Relaxed structures from a DFT study of atomic F adsorbed on GaN(10-10), with one NH2 on each top Ga and one H on each top N

They can include metastable forms and reference structures, such as a clean host or a free molecule. Learned potentials proposed many of the starting structures, and made any amorphous part.

A slab (FGa48H36N60, net moment 1 μB), relaxed in r2SCAN+rVV10 with the first 72 atoms held:
145
Lattice="10.8451 0 0 -4.9375 9.0948 0 0 0 31" pbc="T T F"
H 2.153 0.94 5
H 4.947 2.454 5.001
H 7.739 3.969 5
H -0.313 5.485 5.001
H 2.476 7.003 5
H 5.271 8.517 5.001
H 4.32 0.944 5.148
H 7.113 2.458 5.148
H -0.94 3.975 5.149
H 1.854 5.49 5.149
H 4.644 7.007 5.148
H -3.407 8.523 5.148
N 1.445 0.383 5.471
N 4.237 1.899 5.471
N 7.03 3.414 5.471
N -1.023 4.93 5.472
N 1.769 6.446 5.472
N 4.561 7.962 5.471
H 8.385 1.216 6.479
H 0.332 2.733 6.479
H 3.125 4.248 6.479
H 5.918 5.764 6.479
H -2.135 7.279 6.479
H 0.656 8.796 6.479
Ga 1.394 0.711 7.309
Ga 4.186 2.227 7.309
Ga 6.979 3.743 7.309
Ga -1.074 5.258 7.309
Ga 1.718 6.775 7.31
Ga 4.51 8.29 7.309
N 8.537 0.934 7.448
N 0.484 2.45 7.448
N 3.276 3.966 7.448
N 6.068 5.481 7.448
N -1.985 6.997 7.448
N 0.807 8.513 7.448
Ga 6.809 0.778 8.312
N 3.084 0.95 8.274
Ga -1.244 2.294 8.312
N 5.876 2.466 8.274
Ga 1.548 3.81 8.312
N 8.668 3.982 8.274
Ga 4.341 5.326 8.312
N 0.615 5.498 8.275
Ga -3.712 6.841 8.312
N 3.407 7.013 8.274
Ga -0.92 8.357 8.312
N 6.199 8.529 8.274
N 7.122 0.198 10.128
Ga 2.789 1.514 10.105
N -0.93 1.714 10.127
Ga 5.582 3.03 10.106
N 1.862 3.23 10.127
Ga 8.374 4.546 10.106
N 4.654 4.745 10.127
Ga 0.321 6.062 10.106
N -3.399 6.261 10.127
Ga 3.113 7.577 10.106
N -0.607 7.777 10.128
Ga 5.905 9.093 10.105
Ga 5.421 0.001 11.048
N 1.697 0.198 11.031
Ga 8.213 1.517 11.047
N 4.489 1.714 11.031
Ga 0.16 3.033 11.048
N 7.282 3.229 11.032
Ga 2.952 4.549 11.048
N -0.771 4.745 11.031
Ga 5.745 6.064 11.048
N 2.021 6.261 11.031
Ga -2.309 7.58 11.048
N 4.813 7.777 11.031
Ga 1.397 0.761 12.861
N 8.511 0.952 12.876
Ga 4.189 2.275 12.867
N 0.469 2.474 12.875
Ga 6.976 3.787 12.863
N 3.259 3.99 12.882
Ga -1.069 5.306 12.863
N 6.045 5.499 12.873
Ga 1.716 6.821 12.867
N -1.998 7.019 12.873
Ga 4.506 8.337 12.862
N 0.785 8.533 12.882
Ga 6.811 0.761 13.805
N 3.097 0.951 13.784
Ga 9.608 2.274 13.787
N 5.885 2.478 13.796
Ga 1.556 3.795 13.804
N -2.163 3.986 13.766
Ga 4.351 5.304 13.807
N 0.624 5.509 13.801
Ga 7.143 6.816 13.773
N 3.419 7.016 13.788
Ga -0.912 8.332 13.806
N -4.631 8.53 13.774
Ga -0.016 0.028 15.583
N 7.1 0.188 15.63
Ga 2.789 1.545 15.599
N 9.907 1.708 15.607
Ga 5.581 3.051 15.63
N 1.865 3.237 15.627
Ga -2.464 4.541 15.591
Ga 0.312 6.068 15.635
N 7.451 6.249 15.595
Ga 3.091 7.595 15.603
N 4.666 4.763 15.653
N -0.627 7.764 15.653
N 1.706 0.187 16.468
N 4.506 1.687 16.479
N 7.307 3.197 16.461
N -0.751 4.705 16.474
Ga 5.773 6.078 16.542
N 2.043 6.233 16.5
Ga -2.338 7.562 16.542
N 4.821 7.768 16.469
Ga 8.223 1.476 16.575
Ga 0.172 2.983 16.58
Ga 2.972 4.507 16.609
Ga 0.481 9.067 16.602
H 1.531 0.559 17.408
H 4.297 2.091 17.405
H 7.318 3.519 17.439
H -1.044 4.861 17.449
H 1.867 6.608 17.439
H 4.659 8.149 17.408
N 8.552 0.872 18.328
N 0.51 2.347 18.322
N 3.374 3.784 18.289
N 0.763 8.4 18.347
N 6.237 5.852 18.374
N -2.379 7.034 18.37
H 7.847 0.206 18.63
H -0.21 1.664 18.554
H 0.002 7.787 18.631
H 2.588 3.311 18.726
F 8.44 4.389 18.718
H 6.943 5.165 18.698
H -2.232 6.056 18.682
H 8.531 1.645 18.988
H 0.382 3.083 19.011
H 3.805 4.401 18.966
H 5.746 0.029 19.057
H 5.795 6.358 19.13
H -2.517 7.684 19.133

A slab (FGa48H36N60, net moment 1 μB), relaxed in r2SCAN+rVV10 with the first 72 atoms held:
145
Lattice="10.8451 0 0 -4.9375 9.0948 0 0 0 31" pbc="T T F"
H 2.153 0.94 5
H 4.947 2.454 5.001
H 7.739 3.969 5
H -0.313 5.485 5.001
H 2.476 7.003 5
H 5.271 8.517 5.001
H 4.32 0.944 5.148
H 7.113 2.458 5.148
H -0.94 3.975 5.149
H 1.854 5.49 5.149
H 4.644 7.007 5.148
H -3.407 8.523 5.148
N 1.445 0.383 5.471
N 4.237 1.899 5.471
N 7.03 3.414 5.471
N -1.023 4.93 5.472
N 1.769 6.446 5.472
N 4.561 7.962 5.471
H 8.385 1.216 6.479
H 0.332 2.733 6.479
H 3.125 4.248 6.479
H 5.918 5.764 6.479
H -2.135 7.279 6.479
H 0.656 8.796 6.479
Ga 1.394 0.711 7.309
Ga 4.186 2.227 7.309
Ga 6.979 3.743 7.309
Ga -1.074 5.258 7.309
Ga 1.718 6.775 7.31
Ga 4.51 8.29 7.309
N 8.537 0.934 7.448
N 0.484 2.45 7.448
N 3.276 3.966 7.448
N 6.068 5.481 7.448
N -1.985 6.997 7.448
N 0.807 8.513 7.448
Ga 6.809 0.778 8.312
N 3.084 0.95 8.274
Ga -1.244 2.294 8.312
N 5.876 2.466 8.274
Ga 1.548 3.81 8.312
N 8.668 3.982 8.274
Ga 4.341 5.326 8.312
N 0.615 5.498 8.275
Ga -3.712 6.841 8.312
N 3.407 7.013 8.274
Ga -0.92 8.357 8.312
N 6.199 8.529 8.274
N 7.122 0.198 10.128
Ga 2.789 1.514 10.105
N -0.93 1.714 10.127
Ga 5.582 3.03 10.106
N 1.862 3.23 10.127
Ga 8.374 4.546 10.106
N 4.654 4.745 10.127
Ga 0.321 6.062 10.106
N -3.399 6.261 10.127
Ga 3.113 7.577 10.106
N -0.607 7.777 10.128
Ga 5.905 9.093 10.105
Ga 5.421 0.001 11.048
N 1.697 0.198 11.031
Ga 8.213 1.517 11.047
N 4.489 1.714 11.031
Ga 0.16 3.033 11.048
N 7.282 3.229 11.032
Ga 2.952 4.549 11.048
N -0.771 4.745 11.031
Ga 5.745 6.064 11.048
N 2.021 6.261 11.031
Ga -2.309 7.58 11.048
N 4.813 7.777 11.031
Ga 1.397 0.759 12.867
N 8.522 0.958 12.875
Ga 4.184 2.271 12.863
N 0.467 2.474 12.882
Ga 6.984 3.79 12.864
N 3.252 3.983 12.873
Ga -1.077 5.304 12.867
N 6.055 5.503 12.873
Ga 1.713 6.821 12.862
N -2.008 7.017 12.882
Ga 4.513 8.34 12.861
N 0.781 8.531 12.876
Ga 6.816 0.758 13.787
N 3.093 0.962 13.796
Ga -1.236 2.279 13.804
N 5.889 2.47 13.766
Ga 1.558 3.788 13.807
N -2.168 3.993 13.801
Ga 4.351 5.3 13.773
N 0.626 5.5 13.788
Ga 7.141 6.816 13.806
N 3.422 7.013 13.773
Ga -0.919 8.34 13.805
N -4.632 8.53 13.784
Ga -0.003 0.029 15.6
N 7.114 0.192 15.607
Ga 2.789 1.536 15.63
N -0.928 1.721 15.626
Ga 5.589 3.025 15.592
Ga 8.365 4.552 15.635
N 4.659 4.733 15.595
Ga 0.298 6.079 15.604
Ga 3.099 7.607 15.582
N -0.63 7.766 15.631
N 1.873 3.246 15.653
N 7.426 6.248 15.653
N 1.714 0.171 16.48
N 4.515 1.682 16.462
N 7.303 3.188 16.473
Ga 2.98 4.562 16.541
N -0.749 4.717 16.501
Ga 5.715 6.046 16.542
N 2.028 6.252 16.469
N 4.821 7.765 16.467
Ga 8.225 1.466 16.581
Ga 0.179 2.99 16.608
Ga -2.312 7.55 16.603
Ga 0.494 9.055 16.575
H 1.506 0.575 17.406
H 4.528 2.004 17.441
H 7.011 3.345 17.448
H -0.926 5.09 17.44
H 1.867 6.633 17.407
H 4.645 8.139 17.407
N 8.565 0.822 18.32
N 0.582 2.269 18.29
N -2.031 6.881 18.347
N 0.824 8.45 18.328
N 3.441 4.332 18.372
N 5.681 5.513 18.368
H 7.84 0.143 18.551
H -2.795 6.27 18.629
H 0.119 7.783 18.63
H -0.203 1.792 18.726
F 5.649 2.866 18.716
H 4.146 3.644 18.694
H 5.825 4.533 18.678
H 5.741 0.128 18.989
H 8.444 1.557 19.012
H 1.005 2.891 18.967
H 2.995 4.831 19.13
H 5.533 6.159 19.133
H -1.984 7.603 19.059

A slab (FGa48H36N60, net moment 1 μB), relaxed in r2SCAN+rVV10 with the first 72 atoms held:
145
Lattice="10.8451 0 0 -4.9375 9.0948 0 0 0 31" pbc="T T F"
H 2.153 0.94 5
H 4.947 2.454 5.001
H 7.739 3.969 5
H -0.313 5.485 5.001
H 2.476 7.003 5
H 5.271 8.517 5.001
H 4.32 0.944 5.148
H 7.113 2.458 5.148
H -0.94 3.975 5.149
H 1.854 5.49 5.149
H 4.644 7.007 5.148
H -3.407 8.523 5.148
N 1.445 0.383 5.471
N 4.237 1.899 5.471
N 7.03 3.414 5.471
N -1.023 4.93 5.472
N 1.769 6.446 5.472
N 4.561 7.962 5.471
H 8.385 1.216 6.479
H 0.332 2.733 6.479
H 3.125 4.248 6.479
H 5.918 5.764 6.479
H -2.135 7.279 6.479
H 0.656 8.796 6.479
Ga 1.394 0.711 7.309
Ga 4.186 2.227 7.309
Ga 6.979 3.743 7.309
Ga -1.074 5.258 7.309
Ga 1.718 6.775 7.31
Ga 4.51 8.29 7.309
N 8.537 0.934 7.448
N 0.484 2.45 7.448
N 3.276 3.966 7.448
N 6.068 5.481 7.448
N -1.985 6.997 7.448
N 0.807 8.513 7.448
Ga 6.809 0.778 8.312
N 3.084 0.95 8.274
Ga -1.244 2.294 8.312
N 5.876 2.466 8.274
Ga 1.548 3.81 8.312
N 8.668 3.982 8.274
Ga 4.341 5.326 8.312
N 0.615 5.498 8.275
Ga -3.712 6.841 8.312
N 3.407 7.013 8.274
Ga -0.92 8.357 8.312
N 6.199 8.529 8.274
N 7.122 0.198 10.128
Ga 2.789 1.514 10.105
N -0.93 1.714 10.127
Ga 5.582 3.03 10.106
N 1.862 3.23 10.127
Ga 8.374 4.546 10.106
N 4.654 4.745 10.127
Ga 0.321 6.062 10.106
N -3.399 6.261 10.127
Ga 3.113 7.577 10.106
N -0.607 7.777 10.128
Ga 5.905 9.093 10.105
Ga 5.421 0.001 11.048
N 1.697 0.198 11.031
Ga 8.213 1.517 11.047
N 4.489 1.714 11.031
Ga 0.16 3.033 11.048
N 7.282 3.229 11.032
Ga 2.952 4.549 11.048
N -0.771 4.745 11.031
Ga 5.745 6.064 11.048
N 2.021 6.261 11.031
Ga -2.309 7.58 11.048
N 4.813 7.777 11.031
Ga 1.397 0.761 12.861
N 8.511 0.952 12.876
Ga 4.189 2.275 12.867
N 0.469 2.473 12.875
Ga 6.976 3.787 12.864
N 3.259 3.989 12.882
Ga -1.069 5.306 12.864
N 6.044 5.498 12.873
Ga 1.715 6.82 12.867
N -1.998 7.019 12.873
Ga 4.505 8.337 12.862
N 0.784 8.533 12.882
Ga 6.81 0.761 13.805
N 3.097 0.951 13.784
Ga 9.608 2.274 13.787
N 5.885 2.478 13.796
Ga 1.556 3.794 13.804
N -2.164 3.985 13.766
Ga 4.35 5.304 13.807
N 0.624 5.508 13.801
Ga 7.143 6.816 13.773
N 3.418 7.016 13.788
Ga -0.912 8.332 13.806
N 6.213 8.529 13.773
Ga 10.828 0.027 15.582
N 7.099 0.187 15.631
Ga 2.789 1.545 15.6
N 9.906 1.707 15.607
Ga 5.58 3.051 15.631
N 1.863 3.236 15.627
Ga -2.464 4.54 15.593
Ga 0.311 6.067 15.635
N 7.45 6.248 15.596
Ga 3.09 7.594 15.604
N 4.664 4.762 15.653
N -0.628 7.764 15.653
N 1.705 0.186 16.468
N 4.505 1.687 16.48
N 7.307 3.197 16.462
N -0.751 4.704 16.473
Ga 5.771 6.078 16.542
N 2.043 6.232 16.5
Ga -2.339 7.561 16.542
N 4.82 7.768 16.468
Ga 8.223 1.475 16.576
Ga 0.171 2.982 16.581
Ga 2.971 4.506 16.609
Ga 0.48 9.066 16.603
H 1.53 0.558 17.408
H 4.296 2.091 17.406
H 7.32 3.52 17.441
H -1.043 4.861 17.448
H 1.866 6.605 17.439
H 4.658 8.15 17.406
N 8.553 0.865 18.326
N 0.508 2.344 18.323
N 3.37 3.782 18.29
N 0.763 8.398 18.347
N 6.231 5.853 18.373
N -2.369 7.025 18.367
H 7.847 0.198 18.627
H -0.213 1.659 18.551
H 0.001 7.785 18.629
H 2.583 3.306 18.722
F 8.443 4.381 18.715
H 6.931 5.163 18.699
H -2.228 6.042 18.674
H 8.535 1.634 18.991
H 0.373 3.08 19.012
H 3.792 4.402 18.97
H 5.745 0.026 19.058
H 5.782 6.353 19.129
H -2.52 7.668 19.134

A slab (FGa48H36N60, net moment 1 μB), relaxed in r2SCAN+rVV10 with the first 72 atoms held:
145
Lattice="10.8451 0 0 -4.9375 9.0948 0 0 0 31" pbc="T T F"
H 2.153 0.94 5
H 4.947 2.454 5.001
H 7.739 3.969 5
H -0.313 5.485 5.001
H 2.476 7.003 5
H 5.271 8.517 5.001
H 4.32 0.944 5.148
H 7.113 2.458 5.148
H -0.94 3.975 5.149
H 1.854 5.49 5.149
H 4.644 7.007 5.148
H -3.407 8.523 5.148
N 1.445 0.383 5.471
N 4.237 1.899 5.471
N 7.03 3.414 5.471
N -1.023 4.93 5.472
N 1.769 6.446 5.472
N 4.561 7.962 5.471
H 8.385 1.216 6.479
H 0.332 2.733 6.479
H 3.125 4.248 6.479
H 5.918 5.764 6.479
H -2.135 7.279 6.479
H 0.656 8.796 6.479
Ga 1.394 0.711 7.309
Ga 4.186 2.227 7.309
Ga 6.979 3.743 7.309
Ga -1.074 5.258 7.309
Ga 1.718 6.775 7.31
Ga 4.51 8.29 7.309
N 8.537 0.934 7.448
N 0.484 2.45 7.448
N 3.276 3.966 7.448
N 6.068 5.481 7.448
N -1.985 6.997 7.448
N 0.807 8.513 7.448
Ga 6.809 0.778 8.312
N 3.084 0.95 8.274
Ga -1.244 2.294 8.312
N 5.876 2.466 8.274
Ga 1.548 3.81 8.312
N 8.668 3.982 8.274
Ga 4.341 5.326 8.312
N 0.615 5.498 8.275
Ga -3.712 6.841 8.312
N 3.407 7.013 8.274
Ga -0.92 8.357 8.312
N 6.199 8.529 8.274
N 7.122 0.198 10.128
Ga 2.789 1.514 10.105
N -0.93 1.714 10.127
Ga 5.582 3.03 10.106
N 1.862 3.23 10.127
Ga 8.374 4.546 10.106
N 4.654 4.745 10.127
Ga 0.321 6.062 10.106
N -3.399 6.261 10.127
Ga 3.113 7.577 10.106
N -0.607 7.777 10.128
Ga 5.905 9.093 10.105
Ga 5.421 0.001 11.048
N 1.697 0.198 11.031
Ga 8.213 1.517 11.047
N 4.489 1.714 11.031
Ga 0.16 3.033 11.048
N 7.282 3.229 11.032
Ga 2.952 4.549 11.048
N -0.771 4.745 11.031
Ga 5.745 6.064 11.048
N 2.021 6.261 11.031
Ga -2.309 7.58 11.048
N 4.813 7.777 11.031
Ga 1.395 0.76 12.865
N 8.515 0.955 12.878
Ga 4.186 2.277 12.864
N 0.464 2.47 12.877
Ga 6.979 3.787 12.864
N 3.256 3.988 12.879
Ga -1.073 5.305 12.862
N 6.046 5.499 12.876
Ga 1.72 6.822 12.863
N -2.004 7.019 12.876
Ga 4.508 8.338 12.864
N 0.791 8.535 12.875
Ga 6.816 0.759 13.804
N 3.095 0.958 13.79
Ga 9.61 2.268 13.802
N 5.885 2.471 13.784
Ga 1.556 3.787 13.801
N -2.161 3.985 13.78
Ga 4.346 5.306 13.807
N 0.628 5.502 13.784
Ga 7.134 6.819 13.785
N 3.418 7.02 13.787
Ga -0.907 8.342 13.786
N -4.634 8.534 13.784
Ga 10.831 0.008 15.61
N 7.11 0.193 15.633
Ga 2.783 1.544 15.613
N 9.907 1.705 15.632
Ga 5.577 3.055 15.606
N 1.849 3.232 15.632
Ga 8.367 4.554 15.598
N 4.647 4.75 15.636
Ga 0.322 6.076 15.602
N 7.441 6.252 15.614
Ga 3.104 7.596 15.609
N -0.6 7.775 15.615
N 1.723 0.169 16.474
N 4.508 1.698 16.484
N 7.307 3.197 16.467
N -0.756 4.726 16.482
N 2.036 6.239 16.487
Ga -2.305 7.563 16.479
N 4.827 7.739 16.474
Ga 8.217 1.478 16.596
Ga 0.164 2.993 16.596
Ga 2.96 4.514 16.599
Ga 5.765 6.028 16.597
Ga 0.489 9.067 16.596
H 1.529 0.444 17.441
H 4.333 2.069 17.424
H 7.093 3.605 17.39
H -0.955 5.069 17.424
H 1.841 6.612 17.423
H 4.709 8.104 17.425
F -1.958 6.966 18.164
N 8.501 0.838 18.346
N 3.275 3.879 18.342
N 6.231 5.314 18.269
N 0.736 8.396 18.341
N 0.47 2.389 18.352
H 7.799 0.147 18.6
H -0.168 1.633 18.593
H 2.536 3.23 18.612
H -0.085 7.856 18.61
H 6.901 5.85 18.806
H 5.489 4.964 18.862
H 5.758 0.033 19.04
H 8.471 1.559 19.059
H 0.362 3.101 19.066
H 3.288 4.603 19.053
N -4.444 8.214 19.132
H -3.59 7.977 19.647
H 5.642 8.123 19.816

A slab (FGa48H36N60, net moment 1 μB), relaxed in r2SCAN+rVV10 with the first 72 atoms held:
145
Lattice="10.8451 0 0 -4.9375 9.0948 0 0 0 31" pbc="T T F"
H 2.153 0.94 5
H 4.947 2.454 5.001
H 7.739 3.969 5
H -0.313 5.485 5.001
H 2.476 7.003 5
H 5.271 8.517 5.001
H 4.32 0.944 5.148
H 7.113 2.458 5.148
H -0.94 3.975 5.149
H 1.854 5.49 5.149
H 4.644 7.007 5.148
H -3.407 8.523 5.148
N 1.445 0.383 5.471
N 4.237 1.899 5.471
N 7.03 3.414 5.471
N -1.023 4.93 5.472
N 1.769 6.446 5.472
N 4.561 7.962 5.471
H 8.385 1.216 6.479
H 0.332 2.733 6.479
H 3.125 4.248 6.479
H 5.918 5.764 6.479
H -2.135 7.279 6.479
H 0.656 8.796 6.479
Ga 1.394 0.711 7.309
Ga 4.186 2.227 7.309
Ga 6.979 3.743 7.309
Ga -1.074 5.258 7.309
Ga 1.718 6.775 7.31
Ga 4.51 8.29 7.309
N 8.537 0.934 7.448
N 0.484 2.45 7.448
N 3.276 3.966 7.448
N 6.068 5.481 7.448
N -1.985 6.997 7.448
N 0.807 8.513 7.448
Ga 6.809 0.778 8.312
N 3.084 0.95 8.274
Ga -1.244 2.294 8.312
N 5.876 2.466 8.274
Ga 1.548 3.81 8.312
N 8.668 3.982 8.274
Ga 4.341 5.326 8.312
N 0.615 5.498 8.275
Ga -3.712 6.841 8.312
N 3.407 7.013 8.274
Ga -0.92 8.357 8.312
N 6.199 8.529 8.274
N 7.122 0.198 10.128
Ga 2.789 1.514 10.105
N -0.93 1.714 10.127
Ga 5.582 3.03 10.106
N 1.862 3.23 10.127
Ga 8.374 4.546 10.106
N 4.654 4.745 10.127
Ga 0.321 6.062 10.106
N -3.399 6.261 10.127
Ga 3.113 7.577 10.106
N -0.607 7.777 10.128
Ga 5.905 9.093 10.105
Ga 5.421 0.001 11.048
N 1.697 0.198 11.031
Ga 8.213 1.517 11.047
N 4.489 1.714 11.031
Ga 0.16 3.033 11.048
N 7.282 3.229 11.032
Ga 2.952 4.549 11.048
N -0.771 4.745 11.031
Ga 5.745 6.064 11.048
N 2.021 6.261 11.031
Ga -2.309 7.58 11.048
N 4.813 7.777 11.031
Ga 1.394 0.759 12.864
N 8.516 0.957 12.877
Ga 4.188 2.278 12.864
N 0.465 2.471 12.879
Ga 6.978 3.786 12.867
N 3.257 3.989 12.878
Ga -1.075 5.305 12.862
N 6.046 5.498 12.876
Ga 1.721 6.82 12.865
N -2.005 7.019 12.875
Ga 4.507 8.339 12.861
N 0.793 8.534 12.875
Ga 6.817 0.761 13.803
N 3.097 0.957 13.784
Ga 9.608 2.273 13.801
N 5.883 2.472 13.793
Ga 1.559 3.787 13.802
N -2.163 3.988 13.784
Ga 4.348 5.302 13.809
N 0.626 5.499 13.784
Ga 7.133 6.817 13.786
N 3.422 7.019 13.785
Ga -0.907 8.341 13.783
N 6.208 8.533 13.782
Ga 10.82 0.017 15.6
N 7.118 0.195 15.628
Ga 2.786 1.543 15.606
N 9.901 1.714 15.63
Ga 5.574 3.054 15.62
N 1.862 3.236 15.635
Ga 8.368 4.554 15.606
N 4.644 4.746 15.638
Ga 0.319 6.071 15.602
N 7.443 6.253 15.615
Ga 3.111 7.597 15.604
N -0.604 7.769 15.613
N 1.707 0.173 16.457
N 4.509 1.684 16.485
N 7.302 3.205 16.479
N -0.751 4.717 16.497
N 2.031 6.251 16.473
Ga -2.313 7.576 16.468
N 4.834 7.744 16.488
Ga 8.211 1.489 16.597
Ga 0.182 2.98 16.594
Ga 2.957 4.536 16.611
Ga 5.767 6.014 16.612
Ga 0.5 9.053 16.586
H 1.527 0.55 17.397
H 7.086 3.624 17.399
H -0.943 5.048 17.445
H 1.841 6.636 17.407
H 4.675 8.101 17.435
H 4.313 1.926 17.46
F -2.027 7.113 18.203
N 0.508 2.259 18.302
N 6.224 5.316 18.283
N 0.783 8.363 18.32
N 8.521 0.884 18.357
N 3.259 4.208 18.427
H 7.9 0.114 18.595
H -0.039 7.832 18.604
H -0.29 1.75 18.677
H 3.165 3.245 18.733
H 5.397 5.046 18.81
H 6.821 5.913 18.844
H 0.849 2.912 18.996
H 2.693 4.782 19.041
H 0.883 9.092 19.019
H 2.872 0.071 19.106
H 8.356 1.598 19.059
N 3.045 1.072 19.266
H 2.551 1.263 20.143
